Relaxed crystal structures

Hg4Se3S (P-4m2), relaxed in r2SCAN+rVV10:
{"group": "P-4m2", "cell": {"a": 4.301, "c": 12.161}, "sites": [["Hg", "2g", 0, 0.5, 0.1283], ["Hg", "2g", 0, 0.5, 0.6155], ["Se", "1a", 0, 0, 0], ["Se", "2f", 0.5, 0.5, 0.2564], ["S", "1d", 0, 0, 0.5]]}

Cd4Te3S (P-4m2), relaxed in r2SCAN+rVV10:
{"group": "P-4m2", "cell": {"a": 4.508, "c": 12.575}, "sites": [["Cd", "2g", 0, 0.5, 0.1334], ["Cd", "2g", 0, 0.5, 0.6014], ["Te", "1a", 0, 0, 0], ["Te", "2f", 0.5, 0.5, 0.2662], ["S", "1d", 0, 0, 0.5]]}

Hg4Te3Se (P-4m2), relaxed in r2SCAN+rVV10:
{"group": "P-4m2", "cell": {"a": 4.557, "c": 12.81}, "sites": [["Hg", "2g", 0, 0.5, 0.1297], ["Hg", "2g", 0, 0.5, 0.6127], ["Te", "1a", 0, 0, 0], ["Te", "2f", 0.5, 0.5, 0.2588], ["Se", "1d", 0, 0, 0.5]]}

Hg4Se3S (P-4m2), relaxed in r2SCAN:
{"group": "P-4m2", "cell": {"a": 4.326, "c": 12.24}, "sites": [["Hg", "2g", 0, 0.5, 0.1283], ["Hg", "2g", 0, 0.5, 0.6157], ["Se", "1a", 0, 0, 0], ["Se", "2f", 0.5, 0.5, 0.2563], ["S", "1d", 0, 0, 0.5]]}
